Relaxed surfaces of Al3BeAs3Se (Pmn21)

Miller indices refer to the conventional cell with roughly a = 7.8 Å, b = 6.8 Å, c = 6.4 Å. A slab's termination, or an adsorbate's site, needn't be the most stable one. Unless it was free, the lattice is the bulk crystal's, which may come from another functional.

A (010) slab (12 Al, 12 As, 4 Be and 4 Se atoms), relaxed in r2SCAN:
32
Lattice="6.4576 0 0 0 7.8357 0 0 0 25.5335" pbc="T T F"
As 5.744 3.918 6.786
Se 5.529 0 7.08
Al 3.526 3.918 7.577
Be 3.464 0 7.684
As 2.387 1.867 8.163
Al 6.36 2.025 8.206
Al 6.36 5.811 8.206
As 2.387 5.968 8.163
Al 3.198 1.897 10.499
Al 3.198 5.939 10.499
As 5.636 2.067 10.555
As 5.636 5.769 10.555
Al 6.412 0 11.576
Se 2.254 3.918 11.621
Be 6.346 3.918 11.611
As 2.393 0 11.792
As 5.622 3.918 13.741
Be 3.117 0 13.922
Se 5.483 0 13.912
Al 3.183 3.918 13.958
As 2.407 1.851 14.978
Al 6.427 2.021 15.034
Al 6.427 5.815 15.034
As 2.407 5.984 14.978
Al 3.131 1.893 17.327
Al 3.131 5.943 17.327
As 5.615 2.05 17.37
As 5.615 5.785 17.37
Be 0.235 3.918 17.849
Al 0.298 0 17.956
Se 2.3 3.918 18.453
As 2.515 0 18.748

A (120) slab (24 Al, 24 As, 8 Be and 8 Se atoms), relaxed in r2SCAN:
64
Lattice="6.4576 0 0 0 17.0764 0 0 0 26.1342" pbc="T T F"
As 5.689 1.196 6.83
As 2.434 3.733 7.126
Al 3.457 1.616 7.565
As 5.716 8.127 7.651
Al 0.193 3.177 7.764
Se 2.265 10.344 8.096
Al 3.497 8.317 8.423
Be 0.144 9.901 8.57
Se 5.504 14.807 8.593
Al 6.35 0.011 8.871
As 2.376 16.961 8.877
Be 3.438 15.059 9.167
Al 3.192 4.509 9.302
As 5.629 4.453 9.539
Al 6.402 6.777 9.534
As 2.383 6.747 9.845
As 5.635 11.206 10.055
Al 3.182 11.24 10.202
As 2.395 13.545 10.369
Al 6.396 13.505 10.456
Al 3.185 0.835 11.013
As 5.628 1.014 11
Se 2.261 3.144 11.225
Be 6.349 3.14 11.245
Be 3.126 7.643 11.801
Se 5.494 7.654 11.759
As 2.399 9.778 12.003
Al 6.416 9.968 12.026
Al 3.19 14.407 12.529
As 5.63 14.305 12.635
Al 6.409 16.609 12.77
As 2.392 16.673 12.949
As 5.62 3.999 13.185
Al 3.18 4.063 13.364
As 2.401 6.367 13.499
Al 6.419 6.265 13.605
Al 3.187 10.704 14.108
As 5.628 10.893 14.131
Be 6.355 13.029 14.333
Se 2.265 13.018 14.375
Be 3.121 0.455 14.89
Se 5.49 0.451 14.909
As 2.399 2.582 15.135
Al 6.414 2.76 15.121
Al 3.168 7.167 15.678
As 5.624 7.127 15.765
Al 6.411 9.432 15.932
As 2.406 9.465 16.079
As 5.612 13.924 16.289
Al 3.173 13.895 16.601
As 2.4 16.219 16.595
Al 6.42 16.162 16.832
Be 0.209 5.613 16.967
Al 3.121 3.584 17.263
As 5.604 3.711 17.257
Se 2.275 5.865 17.541
Be 3.373 10.771 17.565
Al 0.268 12.355 17.711
Se 5.494 10.327 18.038
Al 3.422 0.419 18.37
As 2.487 12.544 18.484
Al 0.228 1.979 18.569
As 5.663 16.939 19.008
As 2.46 2.4 19.304

A (110) slab (12 Al, 12 As, 4 Be and 4 Se atoms), relaxed in r2SCAN:
32
Lattice="6.4576 0 0 0 10.3639 0 0 0 23.3552" pbc="T T F"
Se 2.261 2.24 6.943
As 5.705 10.355 7.19
Be 0.156 1.946 7.534
Al 3.485 0.408 7.869
As 2.457 6.016 7.95
As 5.593 3.617 8.554
Al 3.114 3.79 8.676
Al 0.233 5.76 8.709
Al 6.39 9.627 9.389
As 2.373 9.667 9.675
Al 3.173 7.361 9.836
As 5.611 7.405 10.079
As 2.38 2.847 10.83
Al 6.387 3.002 10.817
Be 3.114 0.74 11.265
Se 5.482 0.731 11.27
Se 2.253 6.671 12.085
Be 6.343 6.662 12.09
Al 3.159 4.4 12.538
As 5.609 4.555 12.526
As 2.383 10.361 13.276
Al 6.402 0.041 13.519
As 5.602 8.099 13.68
Al 3.161 8.139 13.966
Al 3.462 1.642 14.646
Al 6.343 3.612 14.679
As 2.364 3.785 14.801
As 5.686 1.386 15.405
Al 0.257 6.994 15.486
Be 3.385 5.456 15.821
As 2.476 7.411 16.165
Se 5.49 5.162 16.412
